Relaxed structures from a DFT study of the fcc Cu(111) / Hf-terminated CuAl2-type Hf2Si(110) junction

They can include metastable forms and reference structures, such as a clean host or a free molecule. Learned potentials proposed many of the starting structures, and made any amorphous part.

The stack (Cu58Hf30Si18), relaxed in r2SCAN under constraints:
106
Lattice="9.0766 0 0 -4.6579 7.9272 0 0 0 35" pbc="T T F"
Cu 5.337 0.184 6.5
Cu 2.884 0.794 6.5
Cu 0.431 1.404 6.5
Cu 7.055 2.014 6.5
Cu 4.602 2.623 6.5
Cu 2.149 3.233 6.5
Cu -0.304 3.843 6.5
Cu 6.32 4.453 6.5
Cu 3.867 5.063 6.5
Cu 1.414 5.672 6.5
Cu -1.039 6.282 6.5
Cu -3.491 6.892 6.5
Cu 3.132 7.502 6.5
Cu 1.473 0.391 8.565
Cu 8.097 1.001 8.565
Cu 5.644 1.611 8.565
Cu 3.191 2.221 8.565
Cu 0.738 2.831 8.565
Cu -1.715 3.44 8.565
Cu 4.909 4.05 8.565
Cu 2.456 4.66 8.565
Cu 0.003 5.27 8.565
Cu -2.45 5.879 8.565
Cu 4.174 6.489 8.565
Cu 1.721 7.099 8.565
Cu -0.732 7.709 8.565
Cu 6.666 0.6 10.572
Cu 4.186 1.273 10.589
Cu -0.658 2.379 10.564
Cu 5.972 3.063 10.597
Cu 3.496 3.667 10.636
Cu 1.074 4.251 10.611
Cu -1.339 4.876 10.624
Cu 2.751 6.073 10.625
Cu 0.328 6.72 10.646
Cu -4.608 7.849 10.633
Cu 1.749 1.81 10.658
Cu 5.245 5.447 10.65
Cu -2.13 7.305 10.658
Cu 5.158 0.432 12.59
Cu 7.002 2.018 12.594
Cu -0.228 3.606 12.589
Cu 0.266 1.176 12.715
Cu 4.652 2.875 12.702
Cu -2.549 4.452 12.697
Cu 3.754 5.177 12.734
Cu -3.484 6.8 12.745
Cu 2.807 7.506 12.673
Cu 2.741 0.824 12.754
Cu 2.185 3.221 12.752
Cu 1.279 5.592 12.761
Cu -1.025 6.379 12.777
Cu -0.524 4.693 14.631
Cu 0.789 7.283 14.633
Cu 4.119 1.624 14.668
Cu 0.802 2.433 14.671
Cu 5.253 4.89 14.662
Cu 4.07 7.097 14.654
Hf 6.998 2.028 15.265
Hf 2.41 4.702 15.259
Hf -2.153 7.282 15.264
Si 0.221 0.732 16.339
Si 2.459 2.029 16.35
Si 4.695 3.322 16.339
Si -2.137 4.657 16.37
Si 2.395 7.325 16.372
Si 0.129 5.99 16.451
Hf 4.752 0.698 17.198
Hf 0.165 3.357 17.199
Hf 4.668 5.991 17.204
Hf 1.76 0.643 18.632
Hf 7.74 0.782 18.635
Hf 6.254 3.272 18.634
Hf 3.158 3.411 18.633
Hf 1.701 5.919 18.655
Hf -1.442 6.062 18.655
Hf 4.75 0.704 20.114
Hf 0.168 3.349 20.114
Hf 4.668 5.99 20.115
Si 0.211 0.706 20.963
Si 2.459 2.026 20.962
Si 4.706 3.346 20.963
Si -2.122 4.664 20.965
Si 0.129 5.99 20.965
Si 2.382 7.315 20.965
Hf 6.997 2.025 21.827
Hf 2.419 4.668 21.827
Hf -2.16 7.31 21.827
Hf 4.015 1.952 23.278
Hf 0.902 2.099 23.278
Hf -0.563 4.594 23.278
Hf 5.401 4.742 23.278
Hf 3.935 7.236 23.278
Hf 0.823 7.384 23.278
Hf 6.997 2.025 24.728
Hf 2.419 4.668 24.728
Hf -2.16 7.31 24.728
Si 0.209 0.704 25.596
Si 2.458 2.025 25.596
Si 4.708 3.347 25.596
Si -2.12 4.668 25.596
Si 0.13 5.989 25.596
Si 2.379 7.31 25.596
Hf 4.748 0.704 26.464
Hf 0.169 3.347 26.464
Hf 4.668 5.989 26.464

The stack (Cu58Hf30Si18), relaxed in r2SCAN under constraints:
106
Lattice="9.0766 0 0 -4.6579 7.9272 0 0 0 35" pbc="T T F"
Cu 5.337 0.184 6.5
Cu 2.884 0.794 6.5
Cu 0.431 1.404 6.5
Cu 7.055 2.014 6.5
Cu 4.602 2.623 6.5
Cu 2.149 3.233 6.5
Cu -0.304 3.843 6.5
Cu 6.32 4.453 6.5
Cu 3.867 5.063 6.5
Cu 1.414 5.672 6.5
Cu -1.039 6.282 6.5
Cu -3.491 6.892 6.5
Cu 3.132 7.502 6.5
Cu 1.473 0.391 8.565
Cu 8.097 1.001 8.565
Cu 5.644 1.611 8.565
Cu 3.191 2.221 8.565
Cu 0.738 2.831 8.565
Cu -1.715 3.44 8.565
Cu 4.909 4.05 8.565
Cu 2.456 4.66 8.565
Cu 0.003 5.27 8.565
Cu -2.45 5.879 8.565
Cu 4.174 6.489 8.565
Cu 1.721 7.099 8.565
Cu -0.732 7.709 8.565
Cu 6.7 0.557 10.65
Cu 4.224 1.182 10.593
Cu 1.757 1.862 10.589
Cu 5.955 2.985 10.602
Cu 3.521 3.645 10.568
Cu 1.041 4.297 10.597
Cu -1.403 4.867 10.622
Cu 5.27 5.476 10.603
Cu 2.806 6.085 10.619
Cu 0.317 6.685 10.644
Cu -2.122 7.298 10.632
Cu 0.109 0.006 10.665
Cu -0.687 2.432 10.667
Cu 2.685 0.888 12.592
Cu 2.113 3.403 12.588
Cu 6.31 4.255 12.643
Cu 3.965 4.999 12.596
Cu 5.159 0.191 12.699
Cu 4.471 2.571 12.651
Cu -0.282 3.946 12.693
Cu 1.447 5.788 12.744
Cu 3.232 7.475 12.718
Cu 0.343 1.52 12.815
Cu 6.929 1.884 12.758
Cu -1.089 6.269 12.769
Cu -3.478 6.852 12.773
Cu 3.488 0.131 14.661
Cu 2.123 2.303 14.671
Cu -1.262 3.046 14.688
Cu -2.488 5.364 14.679
Cu 3.153 5.745 14.682
Cu 1.903 7.916 14.67
Hf 0.461 0.098 15.278
Hf 4.993 2.744 15.283
Hf 0.351 5.43 15.273
Si 2.668 4.063 16.32
Si 5.01 0.125 16.44
Si 7.266 1.451 16.395
Si 0.434 2.763 16.353
Si 4.9 5.395 16.363
Si -1.906 6.736 16.46
Hf 2.718 1.438 17.218
Hf -1.868 4.089 17.214
Hf 2.632 6.724 17.222
Hf 4.219 4.015 18.639
Hf 1.133 4.144 18.639
Hf -0.262 1.376 18.651
Hf 5.705 1.524 18.666
Hf -0.337 6.644 18.678
Hf -3.472 6.792 18.665
Hf 2.721 1.439 20.127
Hf -1.858 4.083 20.128
Hf 2.64 6.724 20.129
Si 5.011 0.121 20.979
Si 7.263 1.441 20.976
Si 0.433 2.763 20.973
Si 2.68 4.081 20.973
Si 4.927 5.399 20.975
Si -1.9 6.724 20.977
Hf 0.474 0.118 21.835
Hf 4.972 2.761 21.835
Hf 0.394 5.403 21.835
Hf 6.568 0.044 23.286
Hf 3.456 0.192 23.286
Hf 1.99 2.687 23.286
Hf -1.122 2.835 23.286
Hf -2.588 5.329 23.286
Hf 3.376 5.477 23.286
Hf 0.474 0.118 24.737
Hf 4.972 2.761 24.737
Hf 0.394 5.403 24.737
Si 5.012 0.118 25.605
Si 7.261 1.44 25.605
Si 0.434 2.761 25.605
Si 2.683 4.082 25.605
Si 4.932 5.403 25.605
Si -1.895 6.724 25.605
Hf 2.723 1.44 26.472
Hf -1.855 4.082 26.472
Hf 2.643 6.724 26.472

The stack (Cu58Hf30Si18), relaxed in r2SCAN under constraints:
106
Lattice="9.0766 0 0 -4.6579 7.9272 0 0 0 35" pbc="T T F"
Cu 5.337 0.184 6.5
Cu 2.884 0.794 6.5
Cu 0.431 1.404 6.5
Cu 7.055 2.014 6.5
Cu 4.602 2.623 6.5
Cu 2.149 3.233 6.5
Cu -0.304 3.843 6.5
Cu 6.32 4.453 6.5
Cu 3.867 5.063 6.5
Cu 1.414 5.672 6.5
Cu -1.039 6.282 6.5
Cu -3.491 6.892 6.5
Cu 3.132 7.502 6.5
Cu 1.473 0.391 8.565
Cu 8.097 1.001 8.565
Cu 5.644 1.611 8.565
Cu 3.191 2.221 8.565
Cu 0.738 2.831 8.565
Cu -1.715 3.44 8.565
Cu 4.909 4.05 8.565
Cu 2.456 4.66 8.565
Cu 0.003 5.27 8.565
Cu -2.45 5.879 8.565
Cu 4.174 6.489 8.565
Cu 1.721 7.099 8.565
Cu -0.732 7.709 8.565
Cu 6.708 0.574 10.644
Cu 4.221 1.172 10.614
Cu 1.762 1.842 10.593
Cu 5.941 2.986 10.623
Cu 3.512 3.624 10.565
Cu 1.034 4.302 10.582
Cu -1.421 4.875 10.622
Cu 5.251 5.47 10.604
Cu 2.803 6.09 10.602
Cu 0.318 6.69 10.642
Cu -2.132 7.289 10.638
Cu 0.115 0.007 10.656
Cu -0.683 2.443 10.664
Cu 2.658 0.831 12.631
Cu 2.049 3.366 12.558
Cu 3.897 4.957 12.572
Cu 5.248 0.194 12.696
Cu 4.429 2.541 12.706
Cu -0.311 4.002 12.675
Cu 6.259 4.286 12.664
Cu 1.478 5.779 12.73
Cu 3.24 7.486 12.677
Cu 0.334 1.533 12.815
Cu 6.947 1.944 12.769
Cu -1.06 6.327 12.765
Cu -3.501 6.79 12.794
Cu 6.718 0.089 14.672
Cu 3.708 0.236 14.666
Cu 2.377 2.389 14.667
Cu -1.06 3.017 14.693
Cu -2.269 5.346 14.689
Cu 3.368 5.864 14.677
Hf 0.671 0.175 15.278
Hf 5.206 2.801 15.288
Hf 0.549 5.487 15.283
Si 2.877 4.137 16.315
Si 7.468 1.499 16.422
Si 0.648 2.825 16.353
Si 5.108 5.461 16.36
Si -1.705 6.795 16.442
Si 5.21 0.18 16.457
Hf 2.922 1.501 17.223
Hf -1.66 4.145 17.218
Hf 2.837 6.786 17.224
Hf 4.423 4.078 18.64
Hf 1.338 4.205 18.64
Hf -0.053 1.436 18.657
Hf 5.905 1.586 18.676
Hf -0.139 6.701 18.68
Hf -3.265 6.851 18.663
Hf 2.923 1.499 20.131
Hf -1.656 4.142 20.131
Hf 2.842 6.784 20.131
Si 5.212 0.179 20.982
Si 7.465 1.501 20.98
Si 0.636 2.824 20.977
Si 2.882 4.142 20.975
Si 5.129 5.459 20.977
Si -1.7 6.783 20.981
Hf 0.674 0.178 21.838
Hf 5.172 2.82 21.838
Hf 0.594 5.463 21.838
Hf 6.769 0.104 23.289
Hf 3.656 0.252 23.289
Hf 2.19 2.746 23.289
Hf -0.922 2.894 23.289
Hf -2.388 5.389 23.289
Hf 3.576 5.537 23.289
Hf 0.674 0.178 24.74
Hf 5.172 2.82 24.74
Hf 0.594 5.463 24.74
Si 5.212 0.178 25.608
Si 7.462 1.499 25.608
Si 0.634 2.82 25.608
Si 2.883 4.142 25.608
Si 5.133 5.463 25.608
Si -1.695 6.784 25.608
Hf 2.923 1.499 26.475
Hf -1.655 4.142 26.475
Hf 2.843 6.784 26.475

The stack (Cu59Hf30Si18), relaxed in r2SCAN under constraints:
107
Lattice="9.0766 0 0 -4.6579 7.9272 0 0 0 35" pbc="T T F"
Cu 5.337 0.184 6.5
Cu 2.884 0.794 6.5
Cu 0.431 1.404 6.5
Cu 7.055 2.014 6.5
Cu 4.602 2.623 6.5
Cu 2.149 3.233 6.5
Cu -0.304 3.843 6.5
Cu 6.32 4.453 6.5
Cu 3.867 5.063 6.5
Cu 1.414 5.672 6.5
Cu -1.039 6.282 6.5
Cu -3.491 6.892 6.5
Cu 3.132 7.502 6.5
Cu 1.473 0.391 8.565
Cu 8.097 1.001 8.565
Cu 5.644 1.611 8.565
Cu 3.191 2.221 8.565
Cu 0.738 2.831 8.565
Cu -1.715 3.44 8.565
Cu 4.909 4.05 8.565
Cu 2.456 4.66 8.565
Cu 0.003 5.27 8.565
Cu -2.45 5.879 8.565
Cu 4.174 6.489 8.565
Cu 1.721 7.099 8.565
Cu -0.732 7.709 8.565
Cu -0.688 2.433 10.537
Cu 1.793 1.799 10.6
Cu 5.941 3.032 10.631
Cu 1.108 4.262 10.567
Cu -1.409 4.899 10.569
Cu 5.194 5.481 10.614
Cu -4.593 7.884 10.605
Cu 6.705 0.607 10.662
Cu 4.241 1.198 10.656
Cu 3.517 3.624 10.658
Cu 2.783 6.092 10.654
Cu 0.332 6.694 10.667
Cu -2.136 7.28 10.659
Cu -0.294 3.889 12.447
Cu 0.27 1.416 12.518
Cu 6.272 4.53 12.58
Cu 5.329 0.234 12.742
Cu 2.786 0.759 12.691
Cu 2.08 3.16 12.729
Cu 1.429 5.612 12.718
Cu 7.009 2.131 12.758
Cu 4.539 2.609 12.811
Cu 3.801 4.988 12.754
Cu -1.037 6.297 12.828
Cu -3.576 6.883 12.756
Cu 3.038 7.532 12.79
Cu 0.309 2.794 14.53
Cu -1.378 4.293 14.473
Cu 1.146 0.661 14.584
Cu 4.077 0.993 14.762
Cu 5.206 4.106 14.756
Cu 4.022 6.36 14.762
Cu 0.66 6.732 14.758
Hf 6.957 1.191 15.356
Hf 2.501 3.912 15.401
Hf -2.213 6.514 15.514
Si 0.086 5.129 16.42
Si 2.442 1.222 16.499
Si 4.687 2.519 16.49
Si -2.198 3.827 16.544
Si 2.339 6.506 16.478
Si -4.514 7.813 16.551
Hf 0.138 2.526 17.279
Hf 0.06 7.801 17.33
Hf 4.615 5.174 17.354
Hf 1.64 5.1 18.745
Hf -1.447 5.239 18.75
Hf 6.219 2.446 18.777
Hf 3.12 2.601 18.762
Hf -2.921 7.74 18.766
Hf 3.027 7.88 18.777
Hf 0.135 2.525 20.21
Hf 4.63 5.166 20.247
Hf 0.055 7.809 20.238
Si 2.422 1.206 21.081
Si 4.671 2.524 21.086
Si -2.149 3.848 21.08
Si 0.095 5.164 21.078
Si 2.34 6.484 21.083
Si -4.481 7.813 21.082
Hf 6.963 1.204 21.942
Hf 2.385 3.846 21.942
Hf -2.193 6.488 21.942
Hf 3.981 1.13 23.393
Hf 0.869 1.278 23.393
Hf -0.597 3.772 23.393
Hf 5.367 3.92 23.393
Hf 3.901 6.414 23.393
Hf 0.789 6.562 23.393
Hf 6.963 1.204 24.844
Hf 2.385 3.846 24.844
Hf -2.193 6.488 24.844
Si 2.425 1.204 25.711
Si 4.674 2.525 25.711
Si -2.153 3.846 25.711
Si 0.096 5.167 25.711
Si 2.345 6.488 25.711
Si -4.482 7.81 25.711
Hf 0.136 2.525 26.579
Hf 4.634 5.167 26.579
Hf 0.056 7.81 26.579

The stack (Cu57Hf30Si18), relaxed in r2SCAN under constraints:
105
Lattice="9.0766 0 0 -4.6579 7.9272 0 0 0 35" pbc="T T F"
Cu 5.337 0.184 6.5
Cu 2.884 0.794 6.5
Cu 0.431 1.404 6.5
Cu 7.055 2.014 6.5
Cu 4.602 2.623 6.5
Cu 2.149 3.233 6.5
Cu -0.304 3.843 6.5
Cu 6.32 4.453 6.5
Cu 3.867 5.063 6.5
Cu 1.414 5.672 6.5
Cu -1.039 6.282 6.5
Cu -3.491 6.892 6.5
Cu 3.132 7.502 6.5
Cu 1.473 0.391 8.565
Cu 8.097 1.001 8.565
Cu 5.644 1.611 8.565
Cu 3.191 2.221 8.565
Cu 0.738 2.831 8.565
Cu -1.715 3.44 8.565
Cu 4.909 4.05 8.565
Cu 2.456 4.66 8.565
Cu 0.003 5.27 8.565
Cu -2.45 5.879 8.565
Cu 4.174 6.489 8.565
Cu 1.721 7.099 8.565
Cu -0.732 7.709 8.565
Cu 6.675 0.586 10.579
Cu 4.203 1.27 10.582
Cu -0.669 2.372 10.562
Cu 5.97 3.077 10.605
Cu 3.492 3.687 10.612
Cu 1.046 4.254 10.605
Cu 2.761 6.074 10.636
Cu 0.331 6.697 10.623
Cu -2.103 7.322 10.646
Cu -4.598 7.859 10.626
Cu 1.757 1.816 10.651
Cu -1.387 4.868 10.672
Cu 5.257 5.458 10.665
Cu 5.163 0.344 12.565
Cu 6.938 2.019 12.598
Cu 4.592 2.833 12.628
Cu -0.304 3.621 12.585
Cu 0.263 1.233 12.699
Cu 2.172 3.286 12.697
Cu 1.336 5.605 12.741
Cu -3.417 6.874 12.691
Cu 2.879 7.515 12.702
Cu 2.775 0.881 12.777
Cu 3.863 5.195 12.762
Cu -1.002 6.312 12.752
Cu 6.424 4.479 12.96
Cu 4.375 1.589 14.639
Cu 1.041 2.363 14.645
Cu -0.229 4.678 14.625
Cu 4.262 7.023 14.618
Cu 1.046 7.296 14.619
Hf 7.272 1.967 15.23
Hf 2.665 4.651 15.222
Hf -1.913 7.226 15.218
Si 4.966 3.321 16.222
Si 0.478 0.673 16.303
Si 2.708 1.969 16.31
Si -1.917 4.613 16.265
Si 0.406 5.961 16.425
Si 2.644 7.274 16.354
Hf 4.927 5.936 17.129
Hf 5.003 0.671 17.162
Hf 0.416 3.32 17.158
Hf 2.02 0.583 18.588
Hf 7.998 0.734 18.591
Hf 6.514 3.222 18.57
Hf 3.425 3.35 18.577
Hf 1.967 5.861 18.619
Hf -1.179 6 18.604
Hf 4.931 5.932 20.05
Hf 5.011 0.65 20.066
Hf 0.431 3.293 20.066
Si 0.472 0.65 20.913
Si 2.72 1.972 20.911
Si 4.97 3.292 20.908
Si -1.863 4.609 20.911
Si 0.39 5.935 20.915
Si 2.646 7.261 20.916
Hf 7.258 1.971 21.774
Hf 2.68 4.614 21.774
Hf -1.898 7.256 21.774
Hf 4.276 1.898 23.225
Hf 1.164 2.045 23.225
Hf -0.302 4.54 23.225
Hf 5.662 4.688 23.225
Hf 4.196 7.182 23.225
Hf 1.084 7.33 23.225
Hf 7.258 1.971 24.676
Hf 2.68 4.614 24.676
Hf -1.898 7.256 24.676
Si 0.471 0.65 25.544
Si 2.72 1.971 25.544
Si 4.969 3.293 25.544
Si -1.858 4.614 25.544
Si 0.391 5.935 25.544
Si 2.64 7.256 25.544
Hf 5.009 0.65 26.411
Hf 0.431 3.293 26.411
Hf 4.929 5.935 26.411

The stack (Cu60Hf30Si18), relaxed in r2SCAN under constraints:
108
Lattice="9.0766 0 0 -4.6579 7.9272 0 0 0 35" pbc="T T F"
Cu 5.337 0.184 6.5
Cu 2.884 0.794 6.5
Cu 0.431 1.404 6.5
Cu 7.055 2.014 6.5
Cu 4.602 2.623 6.5
Cu 2.149 3.233 6.5
Cu -0.304 3.843 6.5
Cu 6.32 4.453 6.5
Cu 3.867 5.063 6.5
Cu 1.414 5.672 6.5
Cu -1.039 6.282 6.5
Cu -3.491 6.892 6.5
Cu 3.132 7.502 6.5
Cu 1.473 0.391 8.565
Cu 8.097 1.001 8.565
Cu 5.644 1.611 8.565
Cu 3.191 2.221 8.565
Cu 0.738 2.831 8.565
Cu -1.715 3.44 8.565
Cu 4.909 4.05 8.565
Cu 2.456 4.66 8.565
Cu 0.003 5.27 8.565
Cu -2.45 5.879 8.565
Cu 4.174 6.489 8.565
Cu 1.721 7.099 8.565
Cu -0.732 7.709 8.565
Cu 3.485 3.615 10.548
Cu 4.238 1.18 10.625
Cu 1.794 1.793 10.649
Cu 5.96 3.037 10.631
Cu 1.04 4.249 10.628
Cu 5.257 5.472 10.572
Cu 2.757 6.11 10.569
Cu 0.292 6.71 10.614
Cu -2.108 7.312 10.628
Cu -4.592 7.92 10.618
Cu 6.692 0.591 10.66
Cu -0.662 2.44 10.651
Cu -1.397 4.862 10.694
Cu 3.821 5.026 12.452
Cu 4.473 2.594 12.589
Cu 1.337 5.759 12.579
Cu -3.467 6.895 12.589
Cu 0.372 1.428 12.701
Cu 7.012 2.02 12.702
Cu 2.063 3.222 12.697
Cu 5.289 0.191 12.774
Cu 2.796 0.808 12.846
Cu -0.36 3.87 12.845
Cu 6.239 4.433 12.809
Cu -1.099 6.261 12.805
Cu 3.112 7.505 12.776
Cu 2.455 4.853 14.409
Cu 4.382 6.181 14.429
Cu 5.566 1.81 14.633
Cu 4.578 3.872 14.633
Cu 0.937 0.321 14.801
Cu -0.677 2.264 14.823
Cu 0.236 5.407 14.831
Cu -0.772 7.663 14.851
Hf 2.225 7.648 15.532
Hf 2.307 2.437 15.561
Hf -2.299 5.149 15.558
Si 6.803 2.439 16.59
Si -0.035 3.786 16.589
Si 4.58 1.13 16.656
Si 2.169 5.095 16.652
Si 4.52 6.479 16.668
Si -2.34 7.768 16.663
Hf 0.031 1.168 17.44
Hf 4.521 3.793 17.408
Hf -0.079 6.423 17.464
Hf 6.126 1.066 18.891
Hf 3.018 1.222 18.902
Hf 1.515 3.705 18.88
Hf -1.581 3.837 18.877
Hf -3.028 6.357 18.895
Hf 2.929 6.488 18.876
Hf 4.522 3.781 20.339
Hf 0.024 1.137 20.359
Hf -0.057 6.42 20.366
Si 4.567 1.14 21.211
Si 6.811 2.459 21.209
Si -0.02 3.778 21.206
Si 2.235 5.099 21.202
Si 4.481 6.42 21.205
Si -2.344 7.745 21.21
Hf 2.274 2.458 22.069
Hf -2.304 5.101 22.069
Hf 2.194 7.743 22.069
Hf -0.708 2.384 23.52
Hf 5.256 2.532 23.52
Hf 3.79 5.027 23.52
Hf 0.678 5.174 23.52
Hf -0.788 7.669 23.52
Hf -3.9 7.817 23.52
Hf 2.274 2.458 24.97
Hf -2.304 5.101 24.97
Hf 2.194 7.743 24.97
Si 4.563 1.137 25.838
Si 6.812 2.458 25.838
Si -0.015 3.779 25.838
Si 2.234 5.101 25.838
Si 4.483 6.422 25.838
Si -2.344 7.743 25.838
Hf 0.025 1.137 26.706
Hf 4.523 3.779 26.706
Hf -0.055 6.422 26.706

One of the parted halves (Cu65), relaxed in r2SCAN with the first 26 atoms held:
65
Lattice="9.0766 0 0 -4.6579 7.9272 0 0 0 35" pbc="T T F"
Cu 5.337 0.184 6.5
Cu 2.884 0.794 6.5
Cu 0.431 1.404 6.5
Cu 7.055 2.014 6.5
Cu 4.602 2.623 6.5
Cu 2.149 3.233 6.5
Cu -0.304 3.843 6.5
Cu 6.32 4.453 6.5
Cu 3.867 5.063 6.5
Cu 1.414 5.672 6.5
Cu -1.039 6.282 6.5
Cu -3.491 6.892 6.5
Cu 3.132 7.502 6.5
Cu 1.473 0.391 8.565
Cu 8.097 1.001 8.565
Cu 5.644 1.611 8.565
Cu 3.191 2.221 8.565
Cu 0.738 2.831 8.565
Cu -1.715 3.44 8.565
Cu 4.909 4.05 8.565
Cu 2.456 4.66 8.565
Cu 0.003 5.27 8.565
Cu -2.45 5.879 8.565
Cu 4.174 6.489 8.565
Cu 1.721 7.099 8.565
Cu -0.732 7.709 8.565
Cu 6.683 0.594 10.616
Cu 4.231 1.205 10.616
Cu 1.777 1.815 10.618
Cu -0.676 2.424 10.616
Cu 5.948 3.033 10.616
Cu 3.496 3.643 10.617
Cu 1.043 4.253 10.617
Cu -1.41 4.862 10.617
Cu 5.213 5.473 10.617
Cu 2.76 6.083 10.617
Cu 0.307 6.693 10.616
Cu -2.145 7.302 10.616
Cu -4.597 7.912 10.617
Cu 5.268 0.187 12.669
Cu 2.816 0.799 12.67
Cu 0.364 1.407 12.67
Cu 6.987 2.017 12.669
Cu 4.535 2.627 12.669
Cu 2.082 3.238 12.67
Cu -0.371 3.847 12.67
Cu 6.251 4.456 12.67
Cu 3.799 5.067 12.67
Cu 1.347 5.676 12.67
Cu -1.106 6.285 12.67
Cu -3.559 6.895 12.67
Cu 3.065 7.505 12.67
Cu 1.405 0.394 14.708
Cu 8.027 1.002 14.707
Cu 5.576 1.612 14.707
Cu 3.123 2.222 14.708
Cu 0.671 2.832 14.71
Cu -1.784 3.442 14.706
Cu 4.839 4.051 14.707
Cu 2.387 4.662 14.709
Cu -0.066 5.271 14.708
Cu -2.521 5.879 14.709
Cu 4.105 6.491 14.707
Cu 1.652 7.101 14.707
Cu -0.802 7.708 14.707

One of the parted halves (Hf30Si18), relaxed in r2SCAN with the first 21 atoms held:
48
Lattice="9.0766 0 0 -4.6579 7.9272 0 0 0 35" pbc="T T F"
Hf 6.997 2.025 21.827
Hf 2.419 4.668 21.827
Hf -2.16 7.31 21.827
Hf 4.015 1.952 23.278
Hf 0.902 2.099 23.278
Hf -0.563 4.594 23.278
Hf 5.401 4.742 23.278
Hf 3.935 7.236 23.278
Hf 0.823 7.384 23.278
Hf 6.997 2.025 24.728
Hf 2.419 4.668 24.728
Hf -2.16 7.31 24.728
Si 0.209 0.704 25.596
Si 2.458 2.025 25.596
Si 4.708 3.347 25.596
Si -2.12 4.668 25.596
Si 0.13 5.989 25.596
Si 2.379 7.31 25.596
Hf 4.748 0.704 26.464
Hf 0.169 3.347 26.464
Hf 4.668 5.989 26.464
Hf 6.997 2.026 15.692
Hf 2.419 4.668 15.693
Hf -2.16 7.311 15.692
Si 0.209 0.704 16.324
Si 2.459 2.026 16.324
Si 4.708 3.347 16.324
Si -2.12 4.668 16.324
Si 0.13 5.99 16.323
Si 2.379 7.311 16.324
Hf 4.748 0.704 17.199
Hf 0.17 3.347 17.2
Hf 4.668 5.989 17.199
Hf 1.764 0.633 18.643
Hf 7.731 0.776 18.643
Hf 6.263 3.275 18.643
Hf 3.153 3.419 18.643
Hf 1.685 5.917 18.643
Hf -1.425 6.061 18.643
Hf 4.747 0.704 20.135
Hf 0.17 3.347 20.136
Hf 4.668 5.989 20.135
Si 0.209 0.704 20.964
Si 2.459 2.026 20.963
Si 4.708 3.347 20.963
Si -2.12 4.668 20.964
Si 0.13 5.989 20.963
Si 2.379 7.31 20.963
